Relaxed structures from a DFT study of an ordered monolayer of the sulfonic acid C18H38O3S (R-SO3H → RSO3* + ½ H2, R = octadecyl) on bare Cu(100)

They can include metastable forms, forms that only their symmetry keeps from distorting, and reference structures, such as a clean host or a free molecule. Many lattices were held, and may come from another functional. Learned potentials proposed many of the starting structures, and made any amorphous part.

A slab (18 C, 16 Cu, 37 H, 3 O and 1 S atoms), relaxed in rev-vdW-DF2 with the first 8 atoms held:
75
Lattice="2.5175 5.035 0 -5.035 0 0 0 0 48" pbc="T T F"
Cu -3.776 1.259 1
Cu -1.259 1.259 1
Cu -1.259 3.776 1
Cu 1.259 3.776 1
Cu -2.518 0 2.78
Cu 0 0 2.78
Cu -2.518 2.518 2.78
Cu 0 2.518 2.78
Cu -1.273 3.785 4.65
Cu 1.269 3.783 4.639
Cu -3.771 1.252 4.653
Cu -1.262 1.257 4.656
Cu -2.513 2.485 6.449
Cu -0.02 2.528 6.403
Cu 0.03 0.062 6.482
Cu 0.008 5.018 6.46
O 0.145 3.943 8.428
O -2.837 2.575 8.475
O -0.177 0.005 8.671
S 1.541 3.827 8.937
H -1.661 2.706 10.557
C 1.42 3.598 10.707
H 0.692 2.777 10.806
H 0.975 4.517 11.122
C -2.265 3.219 11.325
H -1.71 4.132 11.609
H -3.022 1.405 12.203
H -0.498 1.352 12.299
C -2.432 2.286 12.526
C -1.104 1.805 13.108
H -3.03 2.776 13.318
H -0.52 2.674 13.472
H 0.672 4.954 13.858
H -1.844 4.904 14.043
C -1.276 0.792 14.238
C 0.043 0.308 14.841
H -1.903 1.233 15.037
H -4.425 1.179 15.228
H -3.229 3.451 15.573
H -0.71 3.407 15.789
C -2.665 4.322 15.963
C -1.354 3.837 16.581
H 1.733 4.761 16.754
H -0.796 4.705 16.984
H -2.109 1.933 17.284
H 0.405 1.898 17.533
C -1.555 2.804 17.69
C -0.25 2.321 18.32
H -2.207 3.231 18.476
H 0.3 3.19 18.734
H -1.005 0.412 19.007
H -3.528 0.383 19.277
C -0.457 1.282 19.422
C -4.191 0.8 20.06
H -1.116 1.704 20.206
H -3.647 1.669 20.482
H -2.422 3.918 20.734
H 0.086 3.904 21.035
C -1.886 4.791 21.157
C -0.588 4.316 21.811
H -0.039 0.172 21.933
H -2.572 0.153 22.239
H -1.341 2.399 22.471
H 1.166 2.386 22.789
C -0.808 3.269 22.903
C 0.484 2.789 23.563
H -1.483 3.681 23.677
H 1.012 3.654 24.009
H -0.274 0.866 24.192
H -2.793 0.831 24.552
C 0.256 1.728 24.641
C -3.487 1.25 25.299
H -0.426 2.134 25.41
H -2.967 2.083 25.8
H -3.678 0.471 26.054

A slab (18 C, 16 Cu, 37 H, 3 O and 1 S atoms), relaxed in rev-vdW-DF2 with the first 8 atoms held:
75
Lattice="5.035 0 0 0 5.035 0 0 0 48" pbc="T T F"
Cu 1.259 1.259 1
Cu 3.776 1.259 1
Cu 1.259 3.776 1
Cu 3.776 3.776 1
Cu 0 0 2.78
Cu 2.518 0 2.78
Cu 0 2.518 2.78
Cu 2.518 2.518 2.78
Cu 1.247 1.267 4.624
Cu 1.251 3.779 4.631
Cu 3.783 3.792 4.648
Cu 3.787 1.249 4.653
Cu 5.022 0.073 6.444
Cu 2.517 2.479 6.354
Cu 5.013 2.566 6.503
Cu 2.547 4.992 6.482
O 1.256 4.996 8.139
O 0.076 2.864 8.513
H 2.77 2.813 9.191
S 0.76 4.004 9.195
C 2.214 3.361 9.973
O 4.979 4.676 10.182
H 2.814 4.242 10.252
H 1.292 1.607 10.855
H 3.837 1.517 11.028
C 1.902 2.47 11.174
C 3.214 1.993 11.805
H 1.304 3.036 11.911
H 3.787 2.87 12.162
H 2.404 0.149 12.607
H 4.91 0.021 12.719
C 3.008 1.009 12.956
C 4.331 0.502 13.53
H 2.411 1.488 13.758
H 4.94 1.365 13.866
H 1 3.514 14.392
H 3.526 3.707 14.367
C 4.163 4.555 14.688
C 0.456 4.016 15.217
H 3.611 0.012 15.514
H 1.1 4.862 15.526
H 2.17 1.996 16.084
H 4.689 2.198 16.08
C 0.301 3.043 16.386
C 1.63 2.502 16.91
H 2.277 3.347 17.215
H 4.796 3.548 17.212
H 3.347 0.488 17.789
H 0.831 0.684 17.775
C 1.474 1.531 18.081
C 2.804 0.996 18.611
H 3.447 1.844 18.915
H 0.931 2.037 18.903
H 4.518 4.021 19.502
H 2.004 4.214 19.48
C 2.645 0.03 19.785
C 3.974 4.534 20.32
H 4.616 0.35 20.619
H 2.097 0.538 20.604
H 0.644 2.519 21.194
H 3.169 2.728 21.206
C 3.818 3.575 21.501
C 0.116 3.037 22.019
H 0.768 3.886 22.302
H 3.286 4.09 22.325
H 1.856 1.062 22.88
H 4.375 1.225 22.921
C 5.015 2.083 23.206
C 1.326 1.564 23.712
H 1.96 2.423 23.997
H 4.484 2.594 24.033
H 0.581 4.763 24.629
C 1.199 0.603 24.893
H 2.185 0.231 25.219
H 0.724 1.096 25.757
